Relaxed point defects in Sc4Bi3Te (Cmmm)

Each is one defect in a periodic cell, named by the atoms that it adds and removes. Nearby atoms may have rearranged, and its site needn't be the most stable one. Unless it was free, the lattice is the bulk crystal's, which may come from another functional.

One interstitial He atom (Bi24HeSc32Te8), relaxed in r2SCAN with the lattice free:
65
Lattice="-8.4713 0.0002 8.4838 -16.9427 0.0001 0 0.0001 -11.9686 -0.0001" pbc="T T T"
Sc -6.333 -11.953 0.009
Sc -2.144 -11.953 0.009
Bi -6.362 -8.967 0.016
Bi -2.114 -8.968 0.016
Bi -6.366 -2.978 0.013
Bi -2.109 -2.978 0.014
Sc -6.391 -5.981 0.054
Sc -2.086 -5.981 0.053
Te -12.709 -6.013 1.996
Bi -4.238 -11.95 2.129
Te -16.948 -11.942 2.12
Bi -12.709 -11.941 2.13
Te -8.472 -11.942 2.121
Sc -12.709 -8.979 2.098
Sc -4.238 -8.975 2.133
Sc -16.941 -8.942 2.129
Sc -8.478 -8.942 2.129
Bi -16.924 -5.959 2.127
Bi -8.497 -5.959 2.128
Te -4.238 -5.968 2.147
Sc -16.95 -2.973 2.131
Sc -8.468 -2.973 2.131
Sc -4.239 -2.956 2.128
Sc -12.709 -2.919 2.058
Sc -19.083 -11.948 4.246
Sc -14.826 -11.929 4.245
Sc -10.593 -11.928 4.245
Sc -6.336 -11.949 4.245
Bi -19.059 -8.959 4.246
Bi -14.814 -8.951 4.245
Bi -6.36 -8.959 4.246
Bi -10.605 -8.949 4.245
Sc -19.039 -5.967 4.246
Sc -14.88 -5.984 4.245
Sc -10.541 -5.982 4.246
Sc -6.381 -5.967 4.246
He -12.71 -4.668 4.243
Bi -19.066 -2.972 4.245
Bi -6.353 -2.972 4.245
Bi -14.843 -2.935 4.244
Bi -10.575 -2.933 4.244
Te -21.181 -5.967 6.345
Bi -21.181 -11.95 6.363
Te -16.947 -11.942 6.37
Bi -12.71 -11.942 6.361
Te -8.472 -11.942 6.37
Sc -21.181 -8.975 6.358
Sc -12.709 -8.98 6.392
Sc -16.94 -8.941 6.362
Sc -8.479 -8.942 6.362
Bi -16.922 -5.959 6.364
Bi -8.497 -5.959 6.364
Sc -21.181 -2.956 6.363
Sc -16.949 -2.973 6.358
Sc -8.47 -2.973 6.358
Sc -12.709 -2.919 6.43
Te -12.71 -6.013 6.494
Sc -23.334 -5.98 8.437
Sc -19.028 -5.981 8.438
Sc -23.275 -11.953 8.482
Sc -19.086 -11.953 8.482
Bi -23.305 -8.967 8.475
Bi -19.056 -8.968 8.475
Bi -23.31 -2.978 8.476
Bi -19.051 -2.978 8.476
